Relaxed structures from a DFT study of gaseous NbCl5(AsH3); name: (arsine)pentachloroniobium

They can include metastable forms and fragments. An ion may have rearranged or come apart. Learned potentials proposed many of the starting structures.

The neutral form of NbCl5(AsH3) (1 As, 5 Cl, 3 H and 1 Nb atoms, singlet), relaxed in ωB97X-D3(BJ):
10
pbc="F F F"
Nb -0.333 -0.398 1.115
Cl 1.522 0.928 1.571
Cl 1.116 -2.108 0.529
Cl -1.995 -1.489 -0.063
Cl -0.84 -1.042 3.218
Cl -1.61 1.533 0.995
As 0.383 0.467 -1.374
H -0.424 0.058 -2.571
H 1.758 0.1 -1.845
H 0.422 1.951 -1.576

The cation of NbCl5(AsH3) (1 As, 5 Cl, 3 H and 1 Nb atoms, charge +1, doublet), relaxed in ωB97X-D3(BJ):
10
pbc="F F F"
Nb -0.829 -1.074 1.4
Cl 1.269 0.121 0.651
Cl 0.376 -2.929 1.318
Cl -2.737 -2.055 1.99
Cl -0.637 0.158 3.233
Cl -1.718 -0.232 -0.501
As 1.01 1.156 -1.736
H 0.555 0.873 -3.145
H 2.435 1.587 -1.869
H 0.277 2.395 -1.34

The anion of NbCl5(AsH3) (1 As, 5 Cl, 3 H and 1 Nb atoms, charge -1, doublet), relaxed in ωB97X-D3(BJ):
10
pbc="F F F"
Nb -0.349 -0.408 1.068
Cl 1.555 0.976 1.439
Cl 1.116 -2.286 0.682
Cl -2.009 -1.485 -0.21
Cl -0.804 -1.044 3.279
Cl -1.766 1.543 1.192
As 0.384 0.472 -1.378
H -0.33 0.102 -2.655
H 1.786 0.169 -1.831
H 0.417 1.962 -1.586

The neutral form of NbCl4(AsH3) (1 As, 4 Cl, 3 H and 1 Nb atoms, doublet), relaxed in ωB97X-D3(BJ):
9
pbc="F F F"
Nb -0.391 0.922 0.848
Cl -0.52 2.111 -1.116
Cl -1.926 -0.688 1.397
Cl -1.098 2.643 2.201
Cl 1.593 0.397 1.863
As 0.427 -0.977 -0.94
H 1.636 -0.689 -1.781
H -0.525 -1.377 -2.029
H 0.804 -2.342 -0.442

The cation of NbCl4(AsH3) (1 As, 4 Cl, 3 H and 1 Nb atoms, charge +1, singlet), relaxed in ωB97X-D3(BJ):
9
pbc="F F F"
Nb -0.737 -0.794 0.758
Cl 1.209 -1.855 0.939
Cl -0.989 1.099 1.896
Cl -1.975 -2.127 2.036
Cl -1.858 -1.009 -1.149
As 0.809 0.872 -0.834
H 1.972 1.537 -0.168
H 0.108 2.038 -1.456
H 1.46 0.239 -2.023

The anion of NbCl4(AsH3) (1 As, 4 Cl, 3 H and 1 Nb atoms, charge -1, triplet), relaxed in ωB97X-D3(BJ):
9
pbc="F F F"
Nb -0.392 0.907 0.834
Cl -0.539 2.177 -1.192
Cl -2.087 -0.731 1.257
Cl -1.119 2.605 2.383
Cl 1.79 0.504 1.738
As 0.413 -0.962 -0.884
H 1.652 -0.751 -1.721
H -0.486 -1.401 -2.015
H 0.767 -2.349 -0.4
